Relaxed surfaces of Lu3Ga2Al3O12 (Ia-3d)

Miller indices refer to the conventional cell with roughly a = 12.0 Å. A slab's termination, or an adsorbate's site, needn't be the most stable one. Unless it was free, the lattice is the bulk crystal's, which may come from another functional.

A (100) slab (24 Al, 16 Ga, 24 Lu and 96 O atoms), relaxed in r2SCAN with the first 68 atoms held:
160
Lattice="12.0214 0 0 0 12.0214 0 0 0 27.2614" pbc="T T F"
O 10.186 0.359 11.467
O 1.836 5.652 11.467
O 7.846 6.37 11.467
O 4.175 11.662 11.467
O 0.661 1.836 11.769
O 11.361 4.175 11.769
O 5.35 7.846 11.769
O 6.671 10.186 11.769
Ga 0 0 12.128
Ga 6.011 0 12.128
Lu 3.005 1.503 12.128
Al 9.016 1.503 12.128
Al 3.005 4.508 12.128
Lu 9.016 4.508 12.128
Ga 0 6.011 12.128
Ga 6.011 6.011 12.128
Lu 3.005 7.513 12.128
Al 9.016 7.513 12.128
Al 3.005 10.519 12.128
Lu 9.016 10.519 12.128
O 5.35 1.836 12.487
O 6.671 4.175 12.487
O 0.661 7.846 12.487
O 11.361 10.186 12.487
O 7.846 0.359 12.789
O 4.175 5.652 12.789
O 10.186 6.37 12.789
O 1.836 11.662 12.789
O 9.677 2.646 13.298
O 2.345 3.364 13.298
O 8.355 8.657 13.298
O 3.666 9.375 13.298
Lu 0 3.005 13.631
Al 6.011 3.005 13.631
Al 0 9.016 13.631
Lu 6.011 9.016 13.631
O 11.662 0.661 13.964
O 0.359 5.35 13.964
O 6.37 6.671 13.964
O 5.652 11.361 13.964
O 3.364 1.17 14.473
O 8.657 4.841 14.473
O 2.646 7.18 14.473
O 9.375 10.852 14.473
O 7.18 2.345 14.774
O 4.841 3.666 14.774
O 10.852 8.355 14.774
O 1.17 9.677 14.774
Lu 1.503 0 15.133
Al 4.508 0 15.133
Lu 7.513 0 15.133
Al 10.519 0 15.133
Ga 3.005 3.005 15.133
Ga 9.016 3.005 15.133
Al 1.503 6.011 15.133
Lu 4.508 6.011 15.133
Al 7.513 6.011 15.133
Lu 10.519 6.011 15.133
Ga 3.005 9.016 15.133
Ga 9.016 9.016 15.133
O 1.17 2.345 15.492
O 10.852 3.666 15.492
O 4.841 8.355 15.492
O 7.18 9.677 15.492
O 9.375 1.17 15.794
O 2.646 4.841 15.794
O 8.657 7.18 15.794
O 3.364 10.852 15.794
O 6.238 1.081 7.676
O 5.783 4.929 7.676
O 11.794 7.092 7.676
O 0.227 10.94 7.676
Al 6.011 3.005 7.852
Al 0 9.016 7.852
O 8.932 1.223 8.384
O 3.089 4.788 8.384
O 9.1 7.234 8.384
O 2.921 10.798 8.384
Al 7.469 0.384 8.806
Al 4.552 5.627 8.806
Al 10.563 6.395 8.806
Al 1.458 11.637 8.806
O 4.644 2.567 8.872
O 7.377 3.443 8.872
O 1.366 8.578 8.872
O 10.655 9.454 8.872
Lu 4.486 0.133 9.083
Lu 7.535 5.878 9.083
Lu 1.524 6.143 9.083
Lu 10.497 11.889 9.083
O 2.42 1.157 9.242
Ga 9.226 2.907 9.201
Ga 2.795 3.104 9.201
O 9.601 4.854 9.242
O 3.591 7.168 9.242
Ga 8.806 8.918 9.201
Ga 3.215 9.114 9.201
O 8.431 10.864 9.242
O 10.929 2.144 9.506
O 1.093 3.867 9.506
O 7.103 8.155 9.506
O 4.918 9.877 9.506
O 6.405 0.682 10.258
O 5.616 5.328 10.258
O 11.627 6.693 10.258
O 0.395 11.339 10.258
Al 0 3.005 10.541
Al 6.011 9.016 10.541
Lu 6.011 3.005 10.666
Lu 0 9.016 10.666
O 8.447 2.708 10.993
O 3.574 3.302 10.993
O 9.585 8.719 10.993
O 2.436 9.313 10.993
O 5.641 0.7 16.244
O 6.38 5.311 16.244
O 0.37 6.71 16.244
O 11.652 11.322 16.244
Al 0 3.005 16.606
Al 6.011 9.016 16.606
Lu 6.011 3.005 16.835
Lu 0 9.016 16.835
O 3.641 2.621 16.997
O 8.381 3.389 16.997
O 2.37 8.632 16.997
O 9.651 9.4 16.997
O 1.83 0.402 17.471
O 10.191 5.609 17.471
O 4.181 6.413 17.471
O 7.841 11.619 17.471
O 11.532 1.773 17.821
O 0.49 4.238 17.821
O 6.5 7.783 17.821
O 5.521 10.249 17.821
Ga 5.953 0.16 18.011
Ga 6.068 5.851 18.011
Ga 0.057 6.17 18.011
Ga 11.964 11.862 18.011
Lu 8.962 1.507 18.059
Lu 3.059 4.504 18.059
Lu 9.07 7.517 18.059
Lu 2.951 10.515 18.059
Al 2.981 1.513 18.227
Al 9.04 4.497 18.227
Al 3.03 7.524 18.227
Al 8.992 10.508 18.227
O 6.826 1.723 18.467
O 5.196 4.287 18.467
O 11.206 7.734 18.467
O 0.815 10.298 18.467
O 4.17 0.287 18.74
O 7.851 5.724 18.74
O 1.841 6.297 18.74
O 10.181 11.735 18.74
O 2.143 2.66 19.298
O 9.878 3.351 19.298
O 3.867 8.671 19.298
O 8.154 9.361 19.298
Lu 0 3.005 19.418
Lu 6.011 9.016 19.418

A (110) slab (24 Al, 16 Ga, 24 Lu and 96 O atoms), relaxed in r2SCAN:
160
Lattice="10.4108 0 0 -3.4703 9.8154 0 0 0 32.2408" pbc="T T F"
O -0.923 6.483 7.823
O 6.708 2.028 7.924
O 6.527 5.054 7.964
Ga 8.356 5.181 7.973
O 5.615 7.938 8.03
O 1.589 3.831 8.134
O 2.306 8.409 8.413
Al 6.028 3.38 8.638
O 9.047 0.952 8.704
Al 5.398 6.37 8.699
Lu 2.509 2.136 8.796
O 4.328 3.315 8.837
Lu 0.049 8.154 8.766
Ga 6.472 9.215 8.92
Lu 6.879 0.344 9.014
O -2.123 9.608 9.09
O 3.94 0.372 9.159
O 3.772 5.929 9.245
O -1.358 4.053 9.261
Lu 0.793 4.74 9.73
Al 2.814 7.315 9.67
Al 9.417 2.309 9.754
O 0.706 2.523 10.25
O 1.151 6.886 10.16
O 6.049 6.396 10.321
O 6.517 3.725 10.371
O -1.353 7.637 10.7
Al 4.273 0.75 10.814
Lu 4.332 4.216 10.812
Al -2.234 9.149 10.841
O 3.673 8.235 10.918
O 6 0.978 11.019
O 3.289 2.188 10.952
Lu 7.829 5.52 11.042
O 6.405 8.979 10.954
O 8.594 1.843 11.202
O 2.21 4.437 11.59
O -0.461 5.386 11.732
Ga 5.289 7.456 11.735
Ga 6.95 2.489 11.87
Ga 0.124 7.273 11.894
Ga 1.707 2.483 11.957
O 0.548 9.263 11.982
O 1.396 0.495 12.15
O 4.387 5.806 12.496
O 5.31 3.2 12.715
O 7.836 4.115 12.718
O 6.939 6.69 12.735
Lu 9.575 0.631 12.83
Lu 2.685 9.241 12.809
Al 2.677 5.56 12.884
O 1.73 7.042 12.911
O 0.126 2.807 12.996
Al -0.84 4.273 13.024
O 4.845 8.548 13.325
O 7.398 1.299 13.421
O -0.806 7.563 13.631
O 2.647 2.3 13.689
Lu 2.652 0.012 14.039
Al 4.371 2.463 14.01
Lu 6.089 4.949 14.006
Al -2.517 7.373 14.044
O 4.758 0.778 14.341
O -2.918 9.035 14.408
O 2.317 4.996 14.522
O -0.43 4.873 14.623
O 9.569 1.42 15.047
Al 7.858 1.838 15.035
Al 4.425 8.01 14.979
O 2.707 8.416 14.995
Lu 0.918 3.061 15.101
Lu 0.945 6.772 15.065
O 4.764 3.606 15.289
O 7.502 6.226 15.323
O 7.51 3.536 15.415
O 4.767 6.313 15.35
O 1.696 1.086 15.928
O 0.154 8.73 15.94
Ga 0.061 0.003 16.138
Ga 5.267 0.003 16.102
Ga 3.522 4.922 16.087
Ga -1.683 4.922 16.154
O 6.902 1.086 16.313
O 5.359 8.73 16.301
O 2.304 3.536 16.826
O 2.296 6.226 16.918
O -0.438 6.313 16.89
O -0.441 3.606 16.952
Lu 6.124 3.061 17.14
O 4.363 1.42 17.194
Al 2.652 1.838 17.206
Lu 6.151 6.772 17.176
O -2.499 8.416 17.246
Al -0.781 8.01 17.261
O 4.776 4.873 17.618
O 7.522 4.996 17.718
O 2.288 9.035 17.833
O 9.963 0.778 17.9
Lu 7.858 0.012 18.202
Al -0.834 2.463 18.231
Lu 0.883 4.949 18.235
Al 2.689 7.373 18.197
O 7.852 2.3 18.551
O 4.399 7.563 18.61
O 2.193 1.299 18.82
O -0.36 8.548 18.916
O 5.331 2.807 19.245
Al 4.366 4.273 19.216
O 6.936 7.042 19.33
Lu 4.37 0.631 19.41
Al 7.882 5.56 19.357
Lu -2.52 9.241 19.431
O 0.104 3.2 19.526
O 2.631 4.115 19.523
O 1.734 6.69 19.506
O -0.818 5.806 19.745
O 6.602 0.495 20.091
Ga 6.912 2.483 20.283
Ga 5.329 7.273 20.347
O 5.754 9.263 20.259
Ga 1.745 2.489 20.371
O 4.744 5.386 20.508
Ga 0.084 7.456 20.505
O 7.416 4.437 20.651
O 3.388 1.843 21.039
O 0.795 0.978 21.222
Lu 2.624 5.52 21.198
O 8.494 2.188 21.288
O -1.533 8.235 21.323
O 1.2 8.979 21.287
Al 9.478 0.75 21.427
Lu -0.874 4.216 21.429
Al 2.971 9.149 21.4
O 3.853 7.637 21.541
O 1.311 3.725 21.87
O 0.844 6.396 21.92
O 5.911 2.523 21.991
O 6.357 6.886 22.08
Al 4.211 2.309 22.487
Lu 5.999 4.74 22.51
Al -2.392 7.315 22.57
O 3.848 4.053 22.979
O -1.433 5.929 22.996
O 9.145 0.372 23.082
Lu 1.673 0.344 23.227
O 3.082 9.608 23.15
Ga 1.267 9.215 23.32
Lu 7.715 2.136 23.445
O -0.878 3.315 23.404
O 3.842 0.952 23.537
Al 0.193 6.37 23.541
Lu 5.254 8.154 23.475
Al 0.823 3.38 23.603
O -2.9 8.409 23.828
O 6.795 3.831 24.107
O 0.409 7.938 24.211
O 1.502 2.028 24.317
O 1.322 5.054 24.277
Ga 3.15 5.181 24.268
O 4.282 6.483 24.417

A (100) slab (24 Al, 16 Ga, 24 Lu and 96 O atoms), relaxed in r2SCAN with the first 64 atoms held:
160
Lattice="12.0214 0 0 0 12.0214 0 0 0 26.9284" pbc="T T F"
O 1.836 0.359 11.467
O 10.186 5.652 11.467
O 4.175 6.37 11.467
O 7.846 11.662 11.467
O 11.361 1.836 11.769
O 0.661 4.175 11.769
O 6.671 7.846 11.769
O 5.35 10.186 11.769
Ga 0 0 12.128
Ga 6.011 0 12.128
Al 3.005 1.503 12.128
Lu 9.016 1.503 12.128
Lu 3.005 4.508 12.128
Al 9.016 4.508 12.128
Ga 0 6.011 12.128
Ga 6.011 6.011 12.128
Al 3.005 7.513 12.128
Lu 9.016 7.513 12.128
Lu 3.005 10.519 12.128
Al 9.016 10.519 12.128
O 6.671 1.836 12.487
O 5.35 4.175 12.487
O 11.361 7.846 12.487
O 0.661 10.186 12.487
O 4.175 0.359 12.789
O 7.846 5.652 12.789
O 1.836 6.37 12.789
O 10.186 11.662 12.789
O 2.345 2.646 13.298
O 9.677 3.364 13.298
O 3.666 8.657 13.298
O 8.355 9.375 13.298
Lu 0 3.005 13.631
Al 6.011 3.005 13.631
Al 0 9.016 13.631
Lu 6.011 9.016 13.631
O 0.359 0.661 13.964
O 11.662 5.35 13.964
O 5.652 6.671 13.964
O 6.37 11.361 13.964
O 8.657 1.17 14.473
O 3.364 4.841 14.473
O 9.375 7.18 14.473
O 2.646 10.852 14.473
O 4.841 2.345 14.774
O 7.18 3.666 14.774
O 1.17 8.355 14.774
O 10.852 9.677 14.774
Al 1.503 0 15.133
Lu 4.508 0 15.133
Al 7.513 0 15.133
Lu 10.519 0 15.133
Ga 3.005 3.005 15.133
Ga 9.016 3.005 15.133
Lu 1.503 6.011 15.133
Al 4.508 6.011 15.133
Lu 7.513 6.011 15.133
Al 10.519 6.011 15.133
Ga 3.005 9.016 15.133
Ga 9.016 9.016 15.133
O 10.852 2.345 15.492
O 1.17 3.666 15.492
O 7.18 8.355 15.492
O 4.841 9.677 15.492
Al 6.011 3.005 7.39
Al 0 9.016 7.39
Lu 0 3.005 7.829
Lu 6.011 9.016 7.829
O 11.688 0.864 7.953
O 0.333 5.147 7.953
O 6.344 6.874 7.953
O 5.678 11.158 7.953
O 3.296 1.184 8.492
O 8.725 4.827 8.492
O 2.715 7.195 8.492
O 9.307 10.837 8.492
O 7.167 2.308 8.661
O 4.855 3.703 8.661
O 10.865 8.319 8.661
O 1.156 9.713 8.661
Al 10.513 0.034 8.992
Al 1.508 5.977 8.992
Al 7.519 6.044 8.992
Al 4.502 11.988 8.992
Lu 1.469 0.04 9.222
Ga 3.181 2.941 9.222
Ga 8.84 3.07 9.222
Lu 10.553 5.971 9.222
Lu 4.542 6.051 9.222
Ga 2.83 8.952 9.222
Ga 9.192 9.08 9.222
Lu 7.48 11.981 9.222
O 1.227 2.491 9.436
O 10.794 3.519 9.436
O 4.784 8.502 9.436
O 7.238 9.53 9.436
O 9.324 1.209 9.608
O 2.697 4.801 9.608
O 8.708 7.22 9.608
O 3.313 10.812 9.608
O 5.617 0.637 10.22
O 6.404 5.374 10.22
O 0.393 6.647 10.22
O 11.628 11.385 10.22
Al 0 3.005 10.675
Lu 6.011 3.005 10.654
Lu 0 9.016 10.654
Al 6.011 9.016 10.675
O 3.719 2.639 10.972
O 8.302 3.372 10.972
O 2.291 8.649 10.972
O 9.73 9.383 10.972
O 2.676 1.159 15.712
O 9.346 4.852 15.712
O 3.335 7.169 15.712
O 8.687 10.863 15.712
O 6.357 0.707 16.201
O 5.664 5.304 16.201
O 11.675 6.717 16.201
O 0.346 11.315 16.201
Al 0 3.005 16.728
Al 6.011 9.016 16.728
O 8.346 2.63 16.91
Lu 6.011 3.005 16.853
O 3.675 3.381 16.91
O 9.686 8.641 16.91
Lu 0 9.016 16.853
O 2.335 9.391 16.91
O 10.213 0.471 17.453
O 1.809 5.54 17.453
O 7.82 6.481 17.453
O 4.202 11.551 17.453
O 0.712 1.724 17.646
O 11.31 4.286 17.646
O 5.299 7.735 17.646
O 6.722 10.297 17.646
Ga 6.099 0.025 18
Ga 5.922 5.986 18
Ga 11.933 6.036 18
Ga 0.089 11.997 18
Lu 2.961 1.505 18.116
Lu 9.061 4.506 18.116
Lu 3.05 7.515 18.116
Lu 8.971 10.517 18.116
Al 8.988 1.554 18.191
Al 3.033 4.457 18.191
Al 9.044 7.564 18.191
Al 2.977 10.468 18.191
O 5.211 1.642 18.398
O 6.81 4.368 18.398
O 0.8 7.653 18.398
O 11.222 10.379 18.398
O 7.851 0.332 18.698
O 4.171 5.678 18.698
O 10.181 6.343 18.698
O 1.84 11.689 18.698
O 9.502 2.812 19.265
O 2.52 3.198 19.265
O 8.53 8.823 19.265
O 3.491 9.209 19.265
